Relaxed structures from a DFT study of B on Si's site next to Ge on Si's site in Si (Fd-3m)

They can include metastable forms, forms that only their symmetry keeps from distorting, and reference structures, such as a clean host or a free molecule. Many lattices were held, and may come from another functional. Learned potentials proposed many of the starting structures, and made any amorphous part.

A supercell with the defect (1 B, 1 Ge and 62 Si atoms, charge -1), relaxed in r2SCAN:
64
Lattice="10.8884 0 0 0 0 10.8885 0 -10.8885 0" pbc="T T T"
Si 6.113 -10.208 0.682
Si 3.403 -7.498 0.682
Si 8.867 -7.506 0.685
Si 0.681 -4.759 0.673
Si 6.105 -4.744 0.685
Si 8.852 -2.041 0.674
Si 0.83 -10.35 0.823
Si 3.261 -1.892 0.822
Si 10.259 -8.891 2.026
Si 2.045 -6.122 2.039
Si 7.486 -6.125 2.039
Si 4.72 -3.352 2.026
Si 10.237 -3.374 2.032
Si 7.488 -0.678 2.039
B 2.086 -0.637 1.999
Si 4.725 -8.886 2.06
Ge 0.835 -1.888 3.248
Si 3.262 -10.349 3.254
Si 8.852 -10.201 3.403
Si 0.682 -7.494 3.402
Si 6.108 -7.503 3.397
Si 3.41 -4.759 3.402
Si 8.862 -4.748 3.392
Si 6.116 -2.041 3.402
Si 2.058 -8.891 4.713
Si 2.05 -3.374 4.734
Si 4.72 -0.664 4.714
Si 10.236 -0.672 4.734
Si 7.484 -8.845 4.76
Si 4.766 -6.127 4.76
Si 10.213 -6.12 4.757
Si 7.49 -3.397 4.757
Si 0.68 -10.201 6.119
Si 6.105 -10.212 6.105
Si 3.399 -7.506 6.105
Si 8.849 -7.485 6.123
Si 6.126 -4.762 6.123
Si 0.69 -4.75 6.109
Si 3.409 -2.042 6.119
Si 8.861 -2.032 6.108
Si 4.761 -8.85 7.484
Si 10.212 -8.847 7.488
Si 2.044 -6.126 7.486
Si 7.488 -6.123 7.484
Si 4.764 -3.398 7.488
Si 10.213 -3.398 7.479
Si 2.044 -0.679 7.483
Si 7.485 -0.679 7.486
Si 6.124 -7.486 8.848
Si 8.848 -4.762 8.846
Si 3.401 -10.209 8.859
Si 8.866 -10.214 8.867
Si 0.687 -7.505 8.864
Si 3.396 -4.744 8.867
Si 0.68 -2.042 8.853
Si 6.106 -2.035 8.864
Si 2.025 -8.887 10.248
Si 7.489 -8.85 10.211
Si 4.761 -6.122 10.211
Si 10.213 -6.127 10.205
Si 7.483 -3.398 10.206
Si 4.724 -0.697 10.248
Si 2.055 -3.351 10.251
Si 10.259 -0.667 10.252

A supercell with the defect (1 B, 1 Ge and 62 Si atoms, charge -1), relaxed in HSE06:
64
Lattice="10.8884 0 0 0 0 10.8885 0 -10.8885 0" pbc="T T T"
Si 6.112 -10.208 0.683
Si 3.402 -7.498 0.683
Si 8.867 -7.506 0.686
Si 0.68 -4.759 0.673
Si 6.104 -4.744 0.686
Si 8.851 -2.043 0.673
Si 0.831 -10.351 0.823
Si 3.26 -1.891 0.823
Si 10.259 -8.891 2.026
Si 2.044 -6.122 2.039
Si 7.485 -6.125 2.039
Si 4.719 -3.351 2.026
Si 10.237 -3.374 2.032
Si 7.489 -0.678 2.039
B 2.087 -0.636 1.997
Si 4.725 -8.886 2.06
Ge 0.838 -1.884 3.244
Si 3.26 -10.35 3.252
Si 8.851 -10.201 3.403
Si 0.681 -7.495 3.403
Si 6.108 -7.503 3.398
Si 3.41 -4.759 3.403
Si 8.862 -4.749 3.393
Si 6.116 -2.041 3.403
Si 2.058 -8.891 4.712
Si 2.05 -3.374 4.733
Si 4.719 -0.664 4.713
Si 10.237 -0.672 4.733
Si 7.484 -8.844 4.76
Si 4.766 -6.127 4.76
Si 10.213 -6.12 4.757
Si 7.491 -3.397 4.757
Si 0.68 -10.201 6.119
Si 6.104 -10.212 6.105
Si 3.399 -7.507 6.105
Si 8.849 -7.485 6.124
Si 6.125 -4.762 6.124
Si 0.69 -4.749 6.108
Si 3.409 -2.042 6.119
Si 8.861 -2.032 6.108
Si 4.761 -8.85 7.484
Si 10.213 -8.846 7.488
Si 2.044 -6.126 7.485
Si 7.488 -6.123 7.484
Si 4.765 -3.398 7.488
Si 10.213 -3.398 7.479
Si 2.044 -0.678 7.482
Si 7.485 -0.678 7.485
Si 6.124 -7.487 8.849
Si 8.848 -4.763 8.846
Si 3.401 -10.209 8.86
Si 8.866 -10.215 8.867
Si 0.687 -7.504 8.864
Si 3.396 -4.744 8.867
Si 0.68 -2.042 8.854
Si 6.106 -2.035 8.864
Si 2.025 -8.886 10.249
Si 7.489 -8.85 10.211
Si 4.761 -6.122 10.211
Si 10.213 -6.128 10.205
Si 7.483 -3.398 10.205
Si 4.724 -0.697 10.249
Si 2.055 -3.351 10.252
Si 10.26 -0.667 10.252

A supercell with the defect (1 B, 1 Ge and 62 Si atoms, charge -1), relaxed in PBEsol:
64
Lattice="10.8884 0 0 0 0 10.8885 0 -10.8885 0" pbc="T T T"
Si 6.11 -10.208 0.683
Si 3.402 -7.501 0.683
Si 8.868 -7.507 0.686
Si 0.68 -4.759 0.673
Si 6.103 -4.743 0.686
Si 8.852 -2.042 0.673
Si 0.835 -10.357 0.829
Si 3.254 -1.888 0.829
Si 10.262 -8.894 2.025
Si 2.044 -6.122 2.038
Si 7.486 -6.125 2.039
Si 10.242 -3.369 2.034
Si 4.717 -3.349 2.025
Si 7.488 -0.678 2.039
B 2.088 -0.634 1.997
Si 4.722 -8.889 2.065
Ge 0.846 -1.876 3.236
Si 3.255 -10.355 3.251
Si 8.852 -10.2 3.402
Si 0.682 -7.495 3.403
Si 6.108 -7.503 3.397
Si 3.411 -4.759 3.402
Si 8.864 -4.746 3.39
Si 6.116 -2.041 3.403
Si 2.059 -8.893 4.712
Si 2.048 -3.37 4.728
Si 4.718 -0.663 4.712
Si 10.242 -0.675 4.728
Si 7.484 -8.845 4.76
Si 4.766 -6.127 4.76
Si 10.213 -6.12 4.757
Si 7.491 -3.397 4.757
Si 0.68 -10.201 6.119
Si 6.103 -10.212 6.105
Si 3.399 -7.507 6.105
Si 8.849 -7.485 6.123
Si 6.126 -4.761 6.123
Si 0.691 -4.747 6.106
Si 3.409 -2.042 6.118
Si 8.864 -2.031 6.106
Si 4.76 -8.851 7.486
Si 10.212 -8.847 7.489
Si 2.044 -6.125 7.485
Si 7.487 -6.123 7.484
Si 4.764 -3.399 7.489
Si 10.213 -3.398 7.478
Si 2.044 -0.679 7.482
Si 7.485 -0.678 7.485
Si 6.124 -7.487 8.849
Si 8.848 -4.763 8.845
Si 3.4 -10.21 8.862
Si 8.867 -10.215 8.869
Si 0.687 -7.505 8.865
Si 3.395 -4.744 8.869
Si 0.679 -2.042 8.854
Si 6.106 -2.035 8.864
Si 7.488 -8.851 10.212
Si 4.76 -6.123 10.212
Si 10.212 -6.128 10.205
Si 7.483 -3.399 10.205
Si 2.021 -8.89 10.251
Si 2.056 -3.349 10.254
Si 4.721 -0.702 10.251
Si 10.262 -0.665 10.254

A supercell with the defect (1 B, 1 Ge and 62 Si atoms, charge -1), relaxed in RPBE:
64
Lattice="10.8884 0 0 0 0 10.8885 0 -10.8885 0" pbc="T T T"
Si 6.111 -10.208 0.683
Si 3.402 -7.499 0.683
Si 8.867 -7.506 0.686
Si 0.68 -4.759 0.672
Si 6.104 -4.744 0.686
Si 8.851 -2.042 0.672
Si 0.832 -10.352 0.824
Si 3.259 -1.89 0.824
Si 10.26 -8.892 2.025
Si 2.044 -6.122 2.039
Si 7.485 -6.126 2.039
Si 4.719 -3.351 2.025
Si 10.236 -3.375 2.032
Si 7.489 -0.678 2.039
B 2.091 -0.631 1.992
Si 4.724 -8.887 2.063
Ge 0.843 -1.879 3.24
Si 3.259 -10.351 3.251
Si 8.851 -10.2 3.403
Si 0.681 -7.494 3.402
Si 6.108 -7.503 3.398
Si 3.411 -4.759 3.403
Si 8.862 -4.749 3.391
Si 6.116 -2.041 3.403
Si 2.059 -8.892 4.712
Si 2.051 -3.375 4.735
Si 4.719 -0.663 4.712
Si 10.236 -0.672 4.734
Si 7.484 -8.844 4.76
Si 4.766 -6.127 4.76
Si 10.213 -6.12 4.758
Si 7.49 -3.398 4.757
Si 0.68 -10.2 6.119
Si 6.104 -10.212 6.105
Si 3.399 -7.507 6.105
Si 8.849 -7.485 6.124
Si 6.126 -4.762 6.124
Si 0.691 -4.749 6.108
Si 3.41 -2.042 6.119
Si 8.862 -2.031 6.108
Si 4.76 -8.85 7.486
Si 10.212 -8.846 7.489
Si 2.044 -6.126 7.486
Si 7.487 -6.123 7.484
Si 4.765 -3.399 7.489
Si 10.213 -3.398 7.479
Si 2.044 -0.678 7.482
Si 7.484 -0.679 7.486
Si 6.124 -7.487 8.849
Si 8.848 -4.762 8.845
Si 3.401 -10.21 8.861
Si 8.867 -10.215 8.868
Si 0.688 -7.504 8.864
Si 3.396 -4.744 8.867
Si 0.68 -2.042 8.853
Si 6.106 -2.035 8.864
Si 2.022 -8.887 10.25
Si 7.488 -8.851 10.212
Si 4.76 -6.123 10.212
Si 10.212 -6.128 10.205
Si 7.483 -3.399 10.205
Si 4.723 -0.7 10.25
Si 2.056 -3.351 10.252
Si 10.26 -0.666 10.253
